Relaxed structures from a DFT study of the Σ9 (771)/(-5-57)[1-10] asymmetric tilt grain boundary in diamond-cubic Si

They can include metastable forms and reference structures, such as a clean host or a free molecule. Learned potentials proposed many of the starting structures, and made any amorphous part.

One form of the boundary (Si232), relaxed in r2SCAN:
232
Lattice="7.6993 0 -0.0001 1.9248 19.1518 -0.0099 -1.9343 -1.4959 31.8944" pbc="T T T"
Si 7.699 7.544 0.249
Si 3.849 7.547 0.256
Si 1.925 6.197 0.436
Si 5.774 6.199 0.428
Si 3.853 2.108 0.847
Si 7.695 2.11 0.849
Si 5.775 0.738 0.914
Si 1.924 0.753 0.899
Si 1.929 15.835 1.182
Si 5.77 15.835 1.183
Si 3.85 14.499 1.347
Si 7.699 14.508 1.329
Si 1.923 10.516 1.835
Si 5.775 10.515 1.831
Si 3.849 9.168 1.963
Si 7.698 9.166 1.953
Si 1.926 5.006 2.486
Si 5.773 5.008 2.48
Si 3.85 3.661 2.654
Si 7.697 3.663 2.657
Si 3.849 18.637 2.857
Si 7.698 18.617 2.874
Si 1.935 17.298 3.018
Si 5.762 17.298 3.018
Si 3.849 13.418 3.444
Si 7.699 13.43 3.422
Si 1.92 12.105 3.579
Si 5.778 12.104 3.577
Si 3.849 8.005 3.992
Si 7.699 7.995 3.973
Si 1.925 6.643 4.167
Si 5.773 6.644 4.164
Si 1.923 1.002 4.598
Si 5.771 0.997 4.603
Si -0.004 2.345 4.62
Si 3.849 2.349 4.621
Si 1.943 16.211 5.122
Si 5.755 16.21 5.122
Si 3.849 14.829 5.335
Si 7.699 14.902 5.258
Si 1.913 10.965 5.64
Si 5.779 10.964 5.639
Si 3.847 9.43 5.882
Si 7.697 9.416 5.853
Si 1.92 6.164 6.468
Si 5.776 6.165 6.466
Si 1.924 -0.033 6.693
Si 5.771 -0.041 6.696
Si -0.004 2.975 6.918
Si 3.848 2.984 6.919
Si 1.927 17.809 6.855
Si 5.768 17.806 6.856
Si 1.912 8.398 7.088
Si 5.783 8.399 7.086
Si 7.697 13.763 7.325
Si 3.848 5.244 7.392
Si 7.697 5.231 7.397
Si 3.847 13.654 7.447
Si 1.866 12.355 7.575
Si 5.828 12.355 7.574
Si 1.925 1.989 7.859
Si 5.769 1.985 7.86
Si 1.927 16.707 8.901
Si 5.766 16.703 8.901
Si 3.845 15.333 9.09
Si 7.697 15.35 9.06
Si 1.853 8.831 9.349
Si 5.846 8.83 9.349
Si 1.236 11.106 9.541
Si 6.46 11.106 9.54
Si 7.699 5.476 9.744
Si 3.85 5.591 9.724
Si 1.937 2.212 10.198
Si 5.76 2.209 10.2
Si 3.85 7.921 10.225
Si 7.699 7.746 10.279
Si 1.947 4.539 10.668
Si 5.751 4.537 10.669
Si 1.928 18.02 10.892
Si 5.77 18.005 10.897
Si 0 1.229 11.118
Si 3.847 1.205 11.127
Si 3.845 14.857 11.392
Si 7.699 14.87 11.367
Si 1.867 11.565 11.8
Si 5.827 11.567 11.798
Si 3.845 17.143 11.948
Si 7.701 17.151 11.936
Si 1.91 13.862 12.283
Si 5.782 13.866 12.281
Si 3.847 8.256 12.529
Si 7.696 8.234 12.568
Si 3.847 10.607 12.721
Si 7.695 10.584 12.868
Si 1.928 4.944 13.001
Si 5.765 4.942 13.001
Si -0.003 1.641 13.46
Si 3.845 1.638 13.468
Si 1.936 7.261 13.482
Si 5.756 7.259 13.482
Si -0.003 3.962 13.938
Si 3.845 3.959 13.954
Si 3.845 17.536 14.229
Si 7.696 17.538 14.221
Si 1.918 0.718 14.465
Si 5.772 0.719 14.462
Si 1.915 14.233 14.625
Si 5.775 14.233 14.624
Si 3.845 10.983 15.085
Si 1.918 16.533 15.123
Si 5.773 16.533 15.12
Si 7.694 10.96 15.187
Si 3.845 13.288 15.595
Si 7.694 13.281 15.616
Si 1.943 7.647 15.803
Si 5.746 7.647 15.804
Si 1.943 9.993 16.09
Si 5.746 9.992 16.09
Si -0.005 4.358 16.278
Si 3.844 4.352 16.299
Si -0.005 6.68 16.707
Si 1.916 1.107 16.773
Si 5.772 1.107 16.77
Si 3.844 6.656 16.808
Si 1.914 3.407 17.27
Si 5.774 3.407 17.268
Si 1.917 16.92 17.432
Si 5.771 16.921 17.429
Si -0.007 0.102 17.673
Si 3.845 0.103 17.664
Si 3.844 13.681 17.94
Si 7.693 13.678 17.956
Si 1.934 10.38 18.412
Si 5.754 10.379 18.412
Si 3.845 16.001 18.426
Si 7.693 15.998 18.433
Si 1.925 12.697 18.892
Si 5.761 12.696 18.893
Si -0.006 7.055 19.026
Si 3.843 7.032 19.173
Si -0.006 9.405 19.326
Si 3.843 9.384 19.364
Si 1.907 3.773 19.613
Si 5.779 3.777 19.611
Si 3.844 0.496 19.946
Si -0.012 0.489 19.957
Si 1.863 6.073 20.095
Si 5.823 6.075 20.093
Si -0.009 2.77 20.527
Si 3.844 2.782 20.502
Si 3.843 16.434 20.767
Si 7.689 16.41 20.775
Si 1.92 -0.365 20.996
Si 5.761 -0.38 21.002
Si 1.938 13.103 21.225
Si 5.742 13.101 21.225
Si -0.01 9.893 21.615
Si 3.84 9.719 21.668
Si 1.929 15.43 21.694
Si 5.753 15.427 21.695
Si -0.009 12.163 22.149
Si 3.839 12.048 22.17
Si 1.229 6.533 22.354
Si 6.453 6.533 22.353
Si 1.843 8.81 22.545
Si 5.837 8.809 22.544
Si -0.007 2.289 22.834
Si 3.844 2.307 22.804
Si 1.923 0.937 22.992
Si 5.763 0.933 22.993
Si 1.92 15.655 24.033
Si 5.765 15.65 24.035
Si 1.861 5.284 24.32
Si 5.823 5.284 24.319
Si 3.842 3.985 24.447
Si -0.007 12.409 24.497
Si 3.841 12.395 24.502
Si -0.008 3.876 24.569
Si 1.907 9.241 24.807
Si 5.778 9.241 24.806
Si 1.921 -0.167 25.038
Si 5.762 -0.169 25.039
Si 3.841 14.655 24.975
Si 7.693 14.665 24.976
Si 1.918 17.68 25.197
Si 5.766 17.673 25.201
Si 1.913 11.475 25.428
Si 5.77 11.476 25.426
Si -0.008 8.223 26.041
Si 3.842 8.209 26.012
Si 1.91 6.675 26.255
Si 5.777 6.675 26.253
Si -0.009 2.738 26.636
Si 3.84 2.81 26.559
Si 1.935 1.429 26.772
Si 5.746 1.429 26.772
Si 3.84 15.29 27.273
Si 7.693 15.294 27.274
Si 1.918 16.643 27.291
Si 5.766 16.637 27.296
Si 1.917 10.995 27.73
Si 5.764 10.996 27.727
Si -0.01 9.645 27.921
Si 3.841 9.634 27.901
Si 1.911 5.535 28.317
Si 5.769 5.535 28.314
Si 3.84 4.221 28.449
Si -0.01 4.21 28.472
Si 1.928 0.342 28.876
Si 5.754 0.341 28.876
Si -0.008 -0.977 29.019
Si 3.841 -0.998 29.037
Si -0.008 13.976 29.236
Si 3.839 13.979 29.239
Si 1.917 12.631 29.413
Si 5.764 12.633 29.408
Si -0.009 8.474 29.941
Si 3.841 8.472 29.93
Si 1.915 7.124 30.062
Si 5.766 7.124 30.058
Si 3.839 3.14 30.547
Si -0.01 3.132 30.564
Si 1.919 1.805 30.711
Si 5.76 1.805 30.711
Si -0.005 15.529 31.044
Si 3.836 15.531 31.046
Si 1.915 16.901 30.979
Si 5.766 16.887 30.994
Si 1.916 11.44 31.465
Si 5.765 11.442 31.457
Si -0.01 10.095 31.644
Si 3.84 10.093 31.637

One form of the boundary (Si230), relaxed in r2SCAN:
230
Lattice="7.6993 0 -0.0002 1.9248 19.1518 -0.0046 3.8345 -8.0963 31.7112" pbc="T T T"
Si 3.863 8.87 0.083
Si 7.686 8.924 0.057
Si 1.914 4.829 0.367
Si 5.786 4.824 0.374
Si 3.849 3.499 0.515
Si 7.701 3.469 0.483
Si 3.853 18.586 1.033
Si 7.697 18.59 1.044
Si 5.776 17.228 1.226
Si 9.624 17.25 1.311
Si 1.929 11.762 1.724
Si 5.77 11.804 1.72
Si 3.832 13.16 1.678
Si 7.718 13.152 1.68
Si 7.69 7.71 2.049
Si 3.857 7.645 2.092
Si 5.81 6.336 2.187
Si 1.887 6.351 2.168
Si 3.848 2.398 2.586
Si 7.701 2.358 2.582
Si 1.936 1.041 2.725
Si 5.765 1.045 2.738
Si 5.778 16.042 3.283
Si 3.83 14.731 3.484
Si 7.722 14.725 3.484
Si 9.624 16.138 3.461
Si 1.927 10.48 3.682
Si 5.771 10.508 3.664
Si 3.862 9.161 3.869
Si 7.684 9.174 3.865
Si 3.841 4.028 4.287
Si 1.861 5.249 4.25
Si 5.83 5.231 4.272
Si 7.701 3.789 4.47
Si 1.97 -0.078 4.763
Si 5.737 -0.066 4.785
Si 5.78 17.671 4.957
Si 7.704 -1.29 5.192
Si 5.774 12.035 5.392
Si 9.625 12.025 5.393
Si 3.848 13.378 5.415
Si 7.703 13.379 5.419
Si 3.87 8.065 5.958
Si 7.671 8.082 5.958
Si 5.779 6.674 6.143
Si 1.911 6.759 6.067
Si 3.833 2.941 6.307
Si 2.101 1.407 6.556
Si 5.586 1.426 6.58
Si 7.702 2.592 6.591
Si 5.787 17.229 7.263
Si 5.773 11.025 7.494
Si 9.626 10.982 7.484
Si 7.729 -1.494 7.641
Si 3.86 9.685 7.679
Si 7.687 9.694 7.676
Si 3.817 14.065 7.69
Si 7.742 14.077 7.694
Si 3.84 0.318 7.835
Si 1.909 5.584 8.109
Si 5.771 5.471 8.235
Si 3.83 16.333 8.189
Si 7.752 16.356 8.186
Si 3.784 4.192 8.318
Si 7.747 4.16 8.342
Si 9.627 13.01 8.639
Si 5.779 13.085 8.622
Si 7.782 0.3 9.635
Si 3.851 8.532 9.698
Si 7.691 8.535 9.689
Si 9.617 7.176 9.832
Si 5.772 7.158 9.86
Si 3.804 0.614 10.094
Si 8.362 2.681 10.107
Si 3.138 2.87 10.227
Si 5.745 -2.655 10.516
Si 3.889 16.384 10.527
Si 1.905 -0.487 10.92
Si 5.829 -0.322 10.873
Si 5.785 13.13 10.973
Si 9.616 13.146 10.978
Si 9.609 15.469 11.413
Si 5.799 15.428 11.453
Si 3.851 9.791 11.721
Si 7.698 9.794 11.699
Si 7.702 12.14 11.906
Si 3.846 12.152 11.909
Si 5.774 6.64 12.148
Si 9.614 6.656 12.128
Si 7.73 3.254 12.401
Si 3.765 3.358 12.476
Si 9.61 8.921 12.749
Si 5.788 8.914 12.752
Si 3.832 5.644 13.022
Si 7.703 5.581 12.971
Si 5.8 0.04 13.188
Si 9.596 0.019 13.208
Si 5.749 2.39 13.382
Si 9.599 2.358 13.519
Si 3.848 -3.293 13.747
Si 7.692 -3.29 13.73
Si 3.853 -0.966 14.103
Si 7.691 -0.973 14.158
Si 3.839 12.562 14.259
Si 7.697 12.567 14.253
Si 3.842 14.895 14.691
Si 7.695 14.896 14.693
Si 5.792 9.3 15.033
Si 9.603 9.302 15.035
Si 5.773 11.635 15.245
Si 9.611 11.633 15.28
Si 3.841 6.009 15.372
Si 7.694 5.979 15.35
Si 5.76 2.777 15.741
Si 9.609 2.738 15.822
Si 3.849 8.31 15.887
Si 7.698 8.271 15.968
Si 9.617 5.039 16.337
Si 3.847 -0.585 16.43
Si 5.764 5.069 16.359
Si 7.685 -0.587 16.464
Si 3.855 1.746 16.674
Si 7.666 1.748 16.676
Si 5.763 -3.848 17.017
Si 9.616 -3.847 17.018
Si 9.619 -1.514 17.45
Si 5.761 -1.519 17.456
Si 5.767 12.021 17.551
Si 9.606 12.014 17.607
Si 5.766 14.338 17.979
Si 9.61 14.341 17.963
Si 3.859 8.69 18.19
Si 7.709 8.658 18.327
Si 3.862 11.029 18.502
Si 7.658 11.008 18.521
Si 9.626 5.404 18.687
Si 5.755 5.467 18.739
Si 3.848 2.127 18.961
Si 7.67 2.134 18.957
Si 9.693 7.69 19.234
Si 5.728 7.794 19.309
Si 3.844 4.392 19.582
Si 7.684 4.408 19.562
Si 5.756 -1.092 19.803
Si 9.612 -1.104 19.801
Si 5.76 1.254 20.01
Si 9.607 1.257 19.988
Si 3.849 -4.421 20.296
Si 7.659 -4.38 20.256
Si 3.842 -2.098 20.731
Si 7.673 -2.082 20.736
Si 7.629 11.37 20.836
Si 11.553 11.535 20.79
Si 9.569 -5.336 21.183
Si 7.713 13.703 21.194
Si 10.32 8.178 21.482
Si 5.096 8.367 21.603
Si 9.654 10.434 21.616
Si 7.686 3.89 21.849
Si 3.841 3.872 21.877
Si 5.767 2.513 22.02
Si 9.607 2.516 22.011
Si 5.676 10.748 22.074
Si 3.831 -1.962 23.071
Si 7.679 -2.037 23.088
Si 5.711 6.888 23.368
Si 9.674 6.856 23.392
Si 5.706 -5.308 23.524
Si 9.628 -5.285 23.521
Si 7.687 5.577 23.475
Si 11.549 5.464 23.601
Si 9.618 10.73 23.874
Si 5.716 -3.029 24.015
Si 9.641 -3.017 24.019
Si 5.771 1.354 24.034
Si 9.598 1.363 24.03
Si 5.729 12.542 24.068
Si 7.685 0.023 24.216
Si 3.832 0.066 24.226
Si 7.671 -6.181 24.447
Si 5.756 8.456 25.118
Si 7.872 9.622 25.129
Si 11.357 9.641 25.153
Si 9.625 8.107 25.403
Si 11.547 4.289 25.642
Si 7.679 4.374 25.567
Si 5.787 2.966 25.752
Si 9.588 2.983 25.751
Si 5.755 -2.331 26.29
Si 9.61 -2.33 26.294
Si 3.833 -0.977 26.317
Si 7.684 -0.987 26.317
Si 5.754 12.338 26.518
Si 7.678 -6.623 26.753
Si 7.721 11.114 26.925
Si 11.488 11.126 26.946
Si 5.757 7.259 27.239
Si 7.628 5.817 27.438
Si 9.617 7.02 27.423
Si 11.597 5.799 27.459
Si 5.774 1.874 27.845
Si 9.596 1.887 27.841
Si 7.687 0.54 28.046
Si 11.531 0.568 28.027
Si 3.834 -5.09 28.248
Si 5.736 -3.677 28.225
Si 9.628 -3.683 28.225
Si 7.68 -4.994 28.426
Si 7.693 10.003 28.971
Si 11.522 10.007 28.985
Si 9.61 8.65 29.123
Si 5.757 8.69 29.127
Si 7.648 4.712 29.523
Si 11.571 4.697 29.542
Si 9.601 3.403 29.617
Si 5.768 3.338 29.66
Si 5.74 -2.104 30.029
Si 9.626 -2.112 30.031
Si 7.688 -0.756 29.989
Si 11.529 -0.714 29.985
Si 3.835 -6.202 30.398
Si 7.682 -6.18 30.483
Si 5.761 -7.542 30.666
Si 9.605 -7.538 30.676
Si 9.609 7.549 31.194
Si 5.757 7.579 31.226
Si 7.672 6.224 31.335
Si 11.544 6.219 31.342
Si 9.595 2.178 31.626
Si 5.772 2.124 31.652

One form of the boundary (Si230), relaxed in r2SCAN:
230
Lattice="7.6993 0 -0.0003 1.9248 19.1518 -0.0044 -1.9874 -1.7808 31.7302" pbc="T T T"
Si 3.835 7.527 0.192
Si 7.714 7.543 0.343
Si 1.928 6.188 0.495
Si 5.772 6.213 0.469
Si 7.693 2.138 0.847
Si 1.921 0.763 0.898
Si 5.777 0.754 0.904
Si 3.854 2.133 0.865
Si 1.933 15.806 1.181
Si 5.767 15.818 1.171
Si 3.853 14.461 1.333
Si 7.698 14.491 1.3
Si 3.848 9.192 1.806
Si 1.908 10.511 1.758
Si 5.793 10.506 1.857
Si 7.707 9.157 2.076
Si 1.928 5.038 2.572
Si 5.771 5.058 2.559
Si 3.853 3.685 2.693
Si 7.693 3.694 2.662
Si 3.836 18.627 2.844
Si 7.709 18.623 2.848
Si 1.923 17.28 2.999
Si 5.772 17.309 2.989
Si 3.86 13.355 3.438
Si 7.693 13.398 3.391
Si 1.903 12.049 3.548
Si 5.804 12.038 3.62
Si 3.848 8.062 3.8
Si 7.708 8.035 4.19
Si 1.966 6.717 4.251
Si 5.737 6.726 4.256
Si 1.898 1.001 4.572
Si 5.788 0.996 4.579
Si 3.845 2.309 4.605
Si -0.009 2.38 4.609
Si 1.92 16.174 5.091
Si 5.775 16.234 5.092
Si 7.679 14.846 5.254
Si 3.868 14.858 5.254
Si 3.859 9.648 5.479
Si 1.9 10.92 5.617
Si 5.826 10.895 5.672
Si 7.73 9.549 6.08
Si 2.107 6.4 6.591
Si 5.57 6.394 6.605
Si 1.879 -0.031 6.661
Si 5.804 -0.027 6.671
Si 1.915 17.771 6.813
Si 5.768 17.849 6.83
Si 3.835 2.854 6.909
Si -0.01 3.186 6.859
Si 3.843 8.079 7.125
Si 7.675 13.648 7.323
Si 3.874 13.696 7.328
Si 3.828 5.068 7.387
Si 7.693 5.525 7.39
Si 1.953 12.382 7.462
Si 5.746 12.29 7.555
Si 1.846 2.003 7.819
Si 5.827 2.017 7.815
Si 7.773 9.434 8.621
Si 1.908 16.649 8.84
Si 5.77 16.673 8.834
Si 3.809 9.384 9.037
Si 3.846 15.316 9.001
Si 7.682 15.29 8.989
Si 1.924 10.815 9.223
Si 5.81 10.649 9.319
Si 3.776 5.428 9.722
Si 0.032 5.475 9.728
Si 1.891 2.074 10.163
Si 5.77 2.184 10.152
Si 0.677 7.686 10.176
Si 3.123 7.608 10.365
Si 5.757 4.521 10.641
Si 1.896 4.365 10.653
Si 1.893 17.913 10.849
Si 5.773 17.925 10.848
Si -0.042 1.115 11.082
Si 3.85 1.13 11.053
Si 7.676 14.739 11.272
Si 3.841 14.76 11.278
Si 1.911 11.381 11.595
Si 5.771 11.33 11.653
Si 3.836 17.048 11.873
Si 7.678 17.016 11.886
Si 1.912 13.702 12.11
Si 5.754 13.672 12.112
Si 7.721 8.133 12.414
Si 3.742 8.078 12.554
Si 3.806 10.434 12.682
Si 7.717 10.464 12.681
Si 1.884 4.816 12.981
Si 5.751 4.82 12.969
Si 5.759 7.139 13.337
Si -0.033 1.515 13.42
Si 3.824 1.529 13.399
Si 1.849 7.12 13.526
Si -0.034 3.827 13.922
Si 3.819 3.841 13.91
Si 3.827 17.418 14.154
Si 7.669 17.408 14.163
Si 1.901 0.605 14.405
Si 5.737 0.596 14.408
Si 1.903 14.079 14.47
Si 5.747 14.061 14.472
Si 3.803 10.824 15.029
Si 7.712 10.836 15.009
Si 1.902 16.381 15.012
Si 5.742 16.367 15.014
Si 3.818 13.137 15.476
Si 7.68 13.145 15.468
Si 5.746 7.523 15.678
Si 1.862 7.497 15.822
Si 5.773 9.867 15.907
Si 1.889 9.841 16.052
Si -0.045 4.219 16.262
Si 3.818 4.227 16.254
Si 1.893 0.997 16.716
Si 5.733 0.983 16.718
Si -0.076 6.528 16.721
Si 3.832 6.539 16.701
Si 1.889 3.303 17.258
Si 5.733 3.285 17.26
Si 1.898 16.768 17.322
Si 5.735 16.759 17.325
Si 3.809 -0.054 17.575
Si -0.033 -0.044 17.567
Si 3.817 13.523 17.819
Si 7.67 13.537 17.808
Si 5.787 10.244 18.203
Si 3.812 15.835 18.331
Si 7.669 15.849 18.31
Si 1.876 10.225 18.393
Si 5.751 12.548 18.749
Si 1.884 12.544 18.76
Si -0.081 6.9 19.049
Si 3.83 6.93 19.048
Si 3.893 9.286 19.176
Si -0.086 9.231 19.316
Si 1.882 3.691 19.618
Si 5.723 3.662 19.62
Si -0.042 0.348 19.844
Si 3.8 0.316 19.856
Si 1.865 6.034 20.076
Si 5.725 5.983 20.135
Si -0.041 2.625 20.457
Si 3.794 2.604 20.452
Si 7.677 16.249 20.648
Si 3.786 16.234 20.676
Si 1.863 -0.561 20.882
Si 5.743 -0.549 20.881
Si 1.878 12.843 21.089
Si 5.74 12.999 21.077
Si 4.512 9.756 21.365
Si 6.958 9.678 21.554
Si 1.866 15.18 21.578
Si 5.745 15.29 21.567
Si 3.86 11.936 22.008
Si 7.604 11.889 22.002
Si 1.825 6.715 22.411
Si 5.712 6.548 22.507
Si 3.789 2.048 22.729
Si -0.046 2.074 22.741
Si 3.826 7.98 22.693
Si 1.866 0.691 22.895
Si 5.728 0.715 22.89
Si -0.137 7.93 23.109
Si 1.808 15.347 23.914
Si 5.789 15.361 23.911
Si 1.89 5.074 24.175
Si 5.682 4.981 24.268
Si -0.058 11.838 24.339
Si 3.808 12.296 24.342
Si -0.039 3.716 24.406
Si 3.762 3.668 24.401
Si 3.793 9.285 24.604
Si 3.801 14.51 24.821
Si 1.868 -0.485 24.9
Si 5.72 -0.407 24.917
Si 7.645 14.178 24.871
Si 2.066 10.97 25.125
Si 5.528 10.964 25.139
Si 1.832 17.391 25.058
Si 5.757 17.395 25.068
Si -0.094 7.815 25.649
Si 5.735 6.444 26.113
Si 1.81 6.469 26.058
Si 3.777 7.716 26.251
Si -0.043 2.518 26.476
Si 3.767 2.505 26.475
Si 1.86 1.13 26.637
Si 5.715 1.19 26.638
Si 7.644 14.984 27.121
Si 3.791 15.055 27.125
Si 1.847 16.367 27.151
Si 5.738 16.363 27.158
Si -0.073 9.329 27.54
Si 1.898 10.638 27.474
Si 5.67 10.647 27.479
Si 3.788 9.302 27.929
Si 1.831 5.326 28.11
Si 5.733 5.315 28.182
Si -0.058 3.966 28.339
Si 3.775 4.009 28.291
Si 1.863 0.055 28.741
Si 5.712 0.084 28.731
Si -0.074 -1.259 28.882
Si 3.8 -1.263 28.886
Si 3.782 13.679 29.037
Si -0.057 13.67 29.067
Si 1.865 12.306 29.171
Si 5.708 12.326 29.158
Si -0.071 8.207 29.654
Si 1.843 6.858 29.873
Si 3.788 8.172 29.924
Si 5.728 6.853 29.972
Si -0.062 2.873 30.43
Si 3.783 2.903 30.397
Si 5.703 1.558 30.549
Si 1.868 1.546 30.559
Si 1.859 16.61 30.826
Si 5.715 16.601 30.831
Si -0.058 15.226 30.883
Si 3.781 15.231 30.865
Si 5.708 11.176 31.235
Si 1.864 11.151 31.261
Si -0.078 9.821 31.387
Si 3.801 9.837 31.538

One form of the boundary (Si112), relaxed in r2SCAN:
112
Lattice="3.8497 0 -0.0004 1.9248 19.1518 0.004 1.7671 -5.136 30.4538" pbc="T T T"
Si 2.884 17.106 0.218
Si 4.806 15.746 0.397
Si 2.874 11.725 0.832
Si 4.8 10.382 0.886
Si 2.903 6.274 1.196
Si 0.985 4.934 1.395
Si 2.892 0.867 1.845
Si 2.885 18.655 1.989
Si 4.8 14.555 2.458
Si 2.87 13.205 2.659
Si 2.865 7.915 2.868
Si 4.782 9.247 2.942
Si 1.021 3.756 3.442
Si 2.956 2.43 3.61
Si 2.879 17.442 4.024
Si 4.781 16.105 4.216
Si 2.806 12.023 4.728
Si 2.89 6.733 4.819
Si 4.745 10.684 4.878
Si 0.972 5.419 5.073
Si 3.052 1.207 5.609
Si 1.135 -0.137 5.729
Si 4.607 14.918 6.254
Si 2.688 13.573 6.49
Si 2.889 8.118 6.69
Si 4.799 9.419 6.92
Si 4.889 5.167 7.401
Si 3.108 2.039 7.796
Si 1.373 -0.925 7.938
Si 2.949 6.289 8.085
Si 4.302 16.13 8.244
Si 1.156 3.142 8.446
Si 2.601 13.169 8.849
Si 3.252 0.011 8.912
Si 4.672 9.933 9.308
Si 2.433 15.44 9.427
Si 4.553 12.221 9.796
Si 2.831 6.708 10.347
Si 2.76 9.045 10.381
Si 4.821 3.437 10.78
Si 2.916 0.163 11.238
Si 4.762 5.732 11.253
Si 2.891 2.462 11.72
Si 2.713 15.992 11.705
Si 4.656 12.703 12.144
Si 0.969 -0.842 12.152
Si 2.78 9.463 12.708
Si 4.643 15.02 12.654
Si 2.737 11.774 13.144
Si 4.758 6.133 13.535
Si 4.711 8.487 13.676
Si 2.874 2.841 14.037
Si 4.807 -0.45 14.491
Si 2.837 5.154 14.472
Si 4.798 1.861 14.977
Si 4.664 15.427 14.998
Si 2.875 -1.404 15.457
Si 2.74 12.162 15.478
Si 4.701 8.869 15.983
Si 2.732 14.472 15.964
Si 4.665 11.181 16.418
Si 2.828 5.535 16.779
Si 2.78 7.889 16.921
Si 4.801 2.249 17.311
Si 4.758 4.559 17.747
Si 2.896 -0.998 17.801
Si 2.883 1.32 18.311
Si 6.57 14.864 18.303
Si 4.826 -1.969 18.75
Si 4.648 11.56 18.735
Si 2.776 8.29 19.202
Si 4.623 13.859 19.217
Si 2.717 10.585 19.675
Si 4.778 4.978 20.074
Si 4.708 7.314 20.108
Si 2.986 1.801 20.659
Si 5.106 -1.417 21.028
Si 2.866 4.089 21.147
Si 4.286 14.011 21.543
Si 4.938 0.854 21.607
Si 6.382 10.881 22.009
Si 3.236 -2.108 22.211
Si 4.59 7.734 22.37
Si 6.165 14.948 22.517
Si 4.431 11.983 22.66
Si 2.65 8.855 23.054
Si 2.739 4.603 23.535
Si 4.65 5.904 23.765
Si 4.85 0.45 23.965
Si 2.932 -0.896 24.201
Si 6.403 14.16 24.726
Si 4.487 12.816 24.846
Si 6.567 8.604 25.382
Si 2.793 3.339 25.577
Si 4.649 7.29 25.636
Si 4.733 2 25.727
Si 2.757 -2.083 26.239
Si 4.66 -3.42 26.431
Si 4.582 11.593 26.845
Si 6.518 10.266 27.013
Si 2.757 4.776 27.513
Si 4.673 6.107 27.587
Si 4.669 0.817 27.796
Si 2.739 -0.533 27.997
Si 4.653 -4.633 28.466
Si 4.647 13.156 28.61
Si 6.554 9.089 29.06
Si 4.636 7.748 29.259
Si 4.665 2.298 29.623
Si 2.738 3.641 29.569
Si 2.733 -1.723 30.058
Si 4.655 -3.084 30.237

One form of the boundary (Si116), relaxed in r2SCAN:
116
Lattice="3.8497 0 0.0002 1.9248 19.1518 0.0041 1.7358 -5.4653 32.175" pbc="T T T"
Si 2.868 17.058 0.146
Si 4.791 15.728 0.293
Si 2.869 11.69 0.689
Si 4.79 10.33 0.912
Si 2.882 6.307 1.414
Si 0.968 4.931 1.51
Si 2.956 0.87 1.825
Si 2.96 18.698 1.818
Si 4.791 14.597 2.334
Si 2.848 13.268 2.444
Si 4.722 9.183 3.039
Si 2.811 7.823 3.251
Si 1.018 3.636 3.493
Si 2.962 2.287 3.692
Si 3.01 17.584 3.827
Si 4.943 16.251 3.983
Si 2.664 12.184 4.502
Si 4.602 10.831 4.73
Si 0.928 5.126 5.269
Si 2.844 6.5 5.252
Si 1.161 -0.266 5.79
Si 3.045 1.117 5.776
Si 5.32 15.74 6.233
Si 2.379 13.536 6.441
Si 4.535 10.464 7.07
Si 3.315 16.872 7.068
Si 0.932 4.052 7.386
Si 2.875 2.683 7.566
Si 2.769 7.185 7.55
Si 4.362 12.77 7.575
Si 2.64 9.482 7.982
Si 4.709 6.157 8.494
Si 2.896 16.932 9.379
Si 2.835 1.5 9.615
Si 4.644 13.37 9.82
Si 0.91 0.119 9.979
Si 4.789 15.777 10.218
Si 2.743 9.912 10.31
Si 2.727 12.299 10.727
Si 4.716 6.489 10.84
Si 4.678 8.868 11.257
Si 2.814 3.054 11.537
Si 2.795 5.456 11.775
Si 0.885 0.046 12.307
Si 4.758 15.907 12.572
Si 4.74 2.335 12.694
Si 2.756 12.574 13.057
Si 2.808 -0.97 13.159
Si 2.822 14.9 13.48
Si 4.696 9.23 13.602
Si 4.684 11.571 13.975
Si 2.798 5.903 14.156
Si 2.776 8.235 14.562
Si 4.737 2.739 14.981
Si 4.726 5.062 15.26
Si 2.794 -0.585 15.468
Si 2.798 15.275 15.802
Si 2.814 1.739 15.888
Si 4.698 11.954 16.288
Si 4.714 -1.582 16.374
Si 4.718 14.279 16.708
Si 2.786 8.631 16.916
Si 2.775 10.954 17.195
Si 4.736 5.458 17.614
Si 4.714 7.79 18.02
Si 2.828 2.122 18.201
Si 2.816 4.463 18.574
Si 4.69 -1.206 18.696
Si 4.704 14.663 19.017
Si 4.756 1.119 19.119
Si 2.772 11.358 19.482
Si 2.754 -2.214 19.604
Si 6.627 13.647 19.869
Si 4.717 8.237 20.401
Si 4.698 10.64 20.639
Si 2.834 4.825 20.919
Si 2.796 7.204 21.336
Si 4.785 1.395 21.449
Si 4.769 3.782 21.866
Si 2.723 -2.083 21.958
Si 6.602 13.574 22.197
Si 2.868 0.323 22.356
Si 4.676 12.194 22.561
Si 4.616 -3.238 22.797
Si 2.803 7.537 23.682
Si 4.871 4.211 24.194
Si 3.15 0.923 24.601
Si 4.743 6.509 24.626
Si 4.637 11.01 24.61
Si 2.731 9.641 24.79
Si 4.197 -3.179 25.108
Si 2.977 3.229 25.106
Si 5.132 0.157 25.735
Si 2.192 -2.046 25.943
Si 4.467 12.576 26.4
Si 6.351 13.959 26.386
Si 4.668 7.193 26.924
Si 6.584 8.567 26.907
Si 2.909 2.862 27.446
Si 4.848 1.509 27.674
Si 2.569 -2.557 28.193
Si 4.501 -3.891 28.349
Si 4.55 11.406 28.484
Si 6.494 10.058 28.683
Si 4.701 5.87 28.925
Si 2.79 4.51 29.137
Si 4.664 0.425 29.732
Si 2.721 -0.903 29.842
Si 4.552 -5.005 30.358
Si 4.556 12.823 30.351
Si 6.544 8.762 30.666
Si 4.63 7.386 30.762
Si 2.722 3.363 31.264
Si 4.643 2.003 31.487
Si 2.721 -2.035 31.883
Si 4.644 -3.365 32.03
